Relaxed surfaces of KYCdSe3 (Cmcm)

Miller indices refer to the conventional cell with roughly a = 4.2 Å, b = 14.3 Å, c = 10.9 Å. A slab's termination, or an adsorbate's site, needn't be the most stable one. Unless it was free, the lattice is the bulk crystal's, which may come from another functional.

A (010) slab (8 Cd, 8 K, 24 Se and 8 Y atoms), relaxed in r2SCAN+rVV10:
48
Lattice="8.3255 0 0 0 10.892 0 0 0 29.8377" pbc="T T F"
K 0.052 2.723 7.865
K 6.239 8.169 8.013
Se 2.06 0.477 9.329
Se 6.273 0.462 9.29
Se 2.06 4.969 9.329
Se 6.273 4.984 9.29
Se 4.112 8.169 10.238
Se 0.045 8.169 10.252
Cd 6.178 2.723 10.546
Cd 2.148 2.723 10.579
Y 4.15 5.459 11.243
Y 4.15 10.879 11.243
Y 0.012 5.457 11.284
Y 0.012 10.881 11.284
Cd 2.081 8.169 11.935
Cd 6.24 8.169 11.852
Se 8.305 2.723 12.212
Se 4.182 2.723 12.272
Se 2.097 5.942 13.217
Se 6.229 5.96 13.188
Se 2.097 10.396 13.217
Se 6.229 10.378 13.188
K 2.056 2.723 14.82
K 6.27 2.723 14.83
K 4.188 8.169 15.018
K 8.299 8.169 15.008
Se 0.015 0.514 16.649
Se 4.147 0.496 16.621
Se 0.015 4.932 16.649
Se 4.147 4.95 16.621
Se 2.062 8.169 17.565
Se 6.265 8.169 17.626
Cd 4.163 2.723 17.903
Cd 0.004 2.723 17.985
Y 2.094 0.013 18.594
Y 6.232 0.011 18.554
Y 2.094 5.433 18.594
Y 6.232 5.435 18.554
Cd 0.066 8.169 19.291
Cd 4.097 8.169 19.259
Se 2.132 2.723 19.6
Se 6.199 2.723 19.585
Se 4.184 5.923 20.508
Se 8.297 5.908 20.548
Se 4.184 10.415 20.508
Se 8.297 10.43 20.548
K 0.005 2.723 21.825
K 6.192 8.169 21.973

A (010) slab (4 Cd, 4 K, 12 Se and 4 Y atoms), relaxed in r2SCAN+rVV10:
24
Lattice="4.1628 0 0 0 10.892 0 0 0 29.8377" pbc="T T F"
K 0 2.723 7.946
Se 2.081 0.577 9.318
Se 2.081 4.869 9.318
Se 0 8.169 10.13
Cd 2.081 2.723 10.789
Y 0 5.497 11.251
Y 0 10.841 11.251
Cd 2.081 8.169 11.748
Se 0 2.723 12.376
Se 2.081 5.98 13.156
Se 2.081 10.358 13.156
K 2.081 2.723 14.931
K 0 8.169 14.906
Se 0 0.534 16.682
Se 0 4.912 16.682
Se 2.081 8.169 17.462
Cd 0 2.723 18.09
Y 2.081 0.051 18.587
Y 2.081 5.395 18.587
Cd 0 8.169 19.048
Se 2.081 2.723 19.708
Se 0 6.023 20.519
Se 0 10.315 20.519
K 2.081 8.169 21.891

A (130) slab (8 Cd, 8 K, 24 Se and 8 Y atoms), relaxed in r2SCAN+rVV10:
48
Lattice="9.4614 0 0 0 10.892 0 0 0 27.3185" pbc="T T F"
Cd 5.816 2.723 7.831
Se 3.193 2.723 8.168
K 9.353 2.723 8.203
Se 6.707 0.454 8.363
Se 6.707 4.992 8.363
Y 4.07 0.002 9.131
Y 4.07 5.444 9.131
Se 1.215 5.866 9.222
K 7.96 8.169 9.207
Se 1.215 10.472 9.222
Se 4.68 8.169 9.266
Cd 2.121 8.169 9.932
Cd 2.999 2.723 10.826
Se 0.431 2.723 11.431
K 6.685 2.723 11.382
Se 4.05 0.568 11.837
Se 4.05 4.878 11.837
Y 1.19 5.457 12.071
Y 1.19 10.881 12.071
Se 7.851 5.948 12.39
Se 7.851 10.39 12.39
K 5.235 8.169 12.631
Se 1.99 8.169 12.666
Cd 8.849 8.169 13.213
Cd 0.304 2.723 14.105
K 3.919 2.723 14.688
Se 7.163 2.723 14.653
Se 1.302 0.502 14.928
Se 1.302 4.944 14.928
Y 7.963 0.011 15.247
Y 7.963 5.435 15.247
Se 5.104 6.014 15.482
Se 5.104 10.324 15.482
K 2.469 8.169 15.937
Se 8.723 8.169 15.888
Cd 6.154 8.169 16.493
Cd 7.032 2.723 17.386
Se 7.938 0.42 18.096
K 1.193 2.723 18.112
Se 4.473 2.723 18.052
Se 7.938 5.026 18.096
Y 5.083 5.448 18.188
Y 5.083 10.89 18.188
Se 2.446 5.9 18.956
Se 2.446 10.438 18.956
K 9.261 8.169 19.115
Se 5.96 8.169 19.15
Cd 3.337 8.169 19.487

A (001) slab (4 Cd, 4 K, 12 Se and 4 Y atoms), relaxed in r2SCAN+rVV10 with the first 6 atoms held:
24
Lattice="4.1628 0 0 0 14.2166 0 0 0 26.452" pbc="T T F"
Se 0 1.054 13.226
K 2.081 3.524 13.226
Cd 0 6.539 13.226
Se 2.081 8.162 13.226
K 0 10.632 13.226
Cd 2.081 13.647 13.226
Se 2.081 6.076 7.52
Cd 0 7.541 7.774
K 0 3.563 8.263
Se 2.081 1.472 9.468
Se 0 9.029 9.837
Y 2.081 7.165 10.41
Y 0 14.208 10.541
Se 0 5.231 11.001
Se 2.081 12.247 11.062
Se 0 5.138 15.39
Se 2.081 12.339 15.451
Y 2.081 7.1 15.911
Y 0 0.056 16.041
Se 2.081 1.921 16.615
Se 0 8.58 16.984
K 2.081 10.671 18.189
Cd 2.081 0.433 18.678
Se 0 13.185 18.932

A (010) slab (12 Cd, 12 K, 36 Se and 12 Y atoms), relaxed in r2SCAN+rVV10 with the first 28 atoms held:
72
Lattice="8.3255 0 0 0 10.892 0 0 0 36.946" pbc="T T F"
K 2.081 2.723 14.888
K 6.244 2.723 14.888
K 0 8.169 14.949
K 4.163 8.169 14.949
Se 0 0.524 16.568
Se 4.163 0.524 16.568
Se 0 4.922 16.568
Se 4.163 4.922 16.568
Se 2.081 8.169 17.419
Se 6.244 8.169 17.419
Cd 0 2.723 17.904
Cd 4.163 2.723 17.904
Y 2.081 0 18.473
Y 6.244 0 18.473
Y 2.081 5.446 18.473
Y 6.244 5.446 18.473
Cd 0 8.169 19.042
Cd 4.163 8.169 19.042
Se 2.081 2.723 19.527
Se 6.244 2.723 19.527
Se 0 5.97 20.378
Se 4.163 5.97 20.378
Se 0 10.368 20.378
Se 4.163 10.368 20.378
K 0 2.723 21.997
K 4.163 2.723 21.997
K 2.081 8.169 22.058
K 6.244 8.169 22.058
K 0.052 2.723 7.865
K 6.244 8.169 8.003
Se 2.058 0.485 9.329
Se 6.273 0.47 9.289
Se 2.058 4.961 9.329
Se 6.273 4.976 9.289
Se 0.044 8.169 10.242
Se 4.113 8.169 10.223
Cd 2.141 2.723 10.597
Cd 6.184 2.723 10.565
Y 4.151 5.455 11.237
Y 4.151 10.883 11.237
Y 0.01 5.452 11.281
Y 0.01 10.886 11.281
Cd 6.239 8.169 11.836
Cd 2.082 8.169 11.914
Se 8.305 2.723 12.234
Se 4.181 2.723 12.284
Se 2.097 5.947 13.208
Se 6.227 5.963 13.18
Se 2.097 10.391 13.208
Se 6.227 10.375 13.18
Se 6.228 0.501 23.738
Se 6.228 4.945 23.738
Se 2.098 0.517 23.766
Se 2.098 4.929 23.766
Se 0.02 8.169 24.712
Se 4.145 8.169 24.662
Cd 6.243 2.723 25.032
Cd 2.086 2.723 25.11
Y 4.175 0.009 25.709
Y 8.315 0.006 25.665
Y 4.175 5.437 25.709
Y 8.315 5.44 25.665
Cd 6.184 8.169 26.349
Cd 2.142 8.169 26.38
Se 4.213 2.723 26.723
Se 8.281 2.723 26.704
Se 6.267 5.931 27.616
Se 6.267 10.407 27.616
Se 2.053 5.916 27.657
Se 2.053 10.422 27.657
K 2.082 2.723 28.943
K 8.273 8.169 29.081
